Relaxed surfaces of In5Mg7 (P4/mmm)

Miller indices refer to the conventional cell with roughly a = 4.5 Å, c = 13.1 Å. A slab's termination, or an adsorbate's site, needn't be the most stable one. Unless it was free, the lattice is the bulk crystal's, which may come from another functional.

A (112) slab (40 In and 56 Mg atoms), relaxed in r2SCAN:
96
Lattice="6.4224 0 0 0 29.2446 0 0 0 25.8795" pbc="T T F"
Mg 1.605 4.866 7.32
Mg 4.818 4.866 7.32
In 0 16.808 7.593
In 3.211 16.821 7.568
In 0 2.316 7.783
In 3.211 2.329 7.768
Mg 1.597 14.263 8.138
Mg 4.825 14.263 8.138
Mg 1.6 29.015 8.281
Mg 4.822 29.015 8.281
Mg 3.211 11.66 8.637
In 0 11.692 8.706
Mg 3.211 26.389 8.689
In 0 26.423 8.756
Mg 1.617 23.777 9.047
Mg 4.805 23.777 9.047
Mg 1.617 9.072 9.067
Mg 4.805 9.072 9.067
In 0 21.201 9.349
In 3.211 21.152 9.334
In 3.211 6.444 9.404
In 0 6.474 9.42
Mg 1.605 18.489 9.648
Mg 4.817 18.489 9.648
Mg 1.607 3.676 10.203
Mg 4.815 3.676 10.203
In 0 15.703 10.507
In 3.211 15.695 10.498
In 3.211 1.032 10.739
In 0 1.052 10.748
Mg 1.609 13.016 11.078
Mg 4.813 13.016 11.078
Mg 1.604 27.665 11.191
Mg 4.818 27.665 11.191
Mg 0 10.355 11.536
Mg 0 25.011 11.534
In 3.211 25.019 11.545
In 3.211 10.357 11.55
Mg 1.606 7.68 11.908
Mg 4.817 7.68 11.908
Mg 1.607 22.361 11.879
Mg 4.815 22.361 11.879
In 0 19.715 12.153
In 3.211 19.724 12.184
In 0 5.041 12.421
In 3.211 5.057 12.437
Mg 1.605 17.071 12.746
Mg 4.817 17.071 12.746
Mg 1.606 2.301 13.134
Mg 4.817 2.301 13.134
In 0 14.314 13.443
In 3.211 14.331 13.458
In 0 28.892 13.695
In 3.211 28.901 13.727
Mg 1.606 11.692 13.971
Mg 4.817 11.692 13.971
Mg 1.604 26.255 14.001
Mg 4.818 26.255 14.001
In 0 9.014 14.329
Mg 3.211 9.017 14.343
In 0 23.598 14.335
Mg 3.211 23.605 14.345
Mg 1.607 20.952 14.689
Mg 4.815 20.952 14.689
Mg 1.602 6.356 14.801
Mg 4.82 6.356 14.801
In 0 18.34 15.14
In 3.211 18.32 15.132
In 0 3.677 15.381
In 3.211 3.668 15.372
Mg 1.604 15.695 15.676
Mg 4.819 15.695 15.676
Mg 1.606 0.883 16.232
Mg 4.817 0.883 16.232
In 0 12.928 16.476
In 3.211 12.897 16.46
In 3.211 27.416 16.53
In 0 27.464 16.546
Mg 1.594 10.3 16.812
Mg 4.828 10.3 16.812
Mg 1.594 24.839 16.833
Mg 4.828 24.839 16.833
In 3.211 22.194 17.124
Mg 0 7.712 17.243
In 3.211 7.679 17.174
Mg 0 22.228 17.19
Mg 1.611 19.601 17.599
Mg 4.812 19.601 17.599
Mg 1.614 5.109 17.742
Mg 4.808 5.109 17.742
In 0 17.043 18.111
In 3.211 17.056 18.097
In 0 2.551 18.312
In 3.211 2.564 18.287
Mg 1.606 14.506 18.56
Mg 4.816 14.506 18.56

A (103) slab (20 In and 28 Mg atoms), relaxed in r2SCAN with the first 24 atoms held:
48
Lattice="4.5413 0 0 0 18.9256 0 0 0 25.3891" pbc="T T F"
In 0 2.802 10.322
Mg 0 5.972 10.339
In 0 9.118 10.33
Mg 0 12.264 10.322
In 0 15.435 10.339
Mg 0 18.581 10.33
In 2.271 1.181 11.913
Mg 2.271 4.337 11.915
Mg 2.271 7.484 11.907
Mg 2.271 10.63 11.898
In 2.271 13.786 11.9
Mg 2.271 16.946 11.907
Mg 0 2.703 13.491
In 0 5.849 13.483
Mg 0 8.995 13.474
In 0 12.165 13.491
Mg 0 15.312 13.483
In 0 18.458 13.474
Mg 2.271 1.068 15.067
Mg 2.271 4.214 15.059
Mg 2.271 7.361 15.05
In 2.271 10.517 15.052
Mg 2.271 13.677 15.059
In 2.271 16.838 15.065
In 0 6.071 7.133
Mg 0 2.989 7.212
Mg 0 9.202 7.211
Mg 0 15.559 7.236
In 0 18.8 7.205
In 0 12.404 7.277
In 2.271 17.113 8.606
Mg 2.271 1.321 8.742
In 2.271 4.504 8.677
Mg 2.271 7.599 8.729
Mg 2.271 10.771 8.664
Mg 2.271 13.913 8.715
Mg 0 5.775 16.608
In 0 2.584 16.727
Mg 0 12.046 16.657
In 0 15.162 16.726
Mg 0 18.321 16.705
In 0 8.884 16.784
Mg 2.271 4.169 18.138
Mg 2.271 10.401 18.141
Mg 2.271 0.97 18.193
In 2.271 7.212 18.2
In 2.271 13.542 18.204
Mg 2.271 16.673 18.206
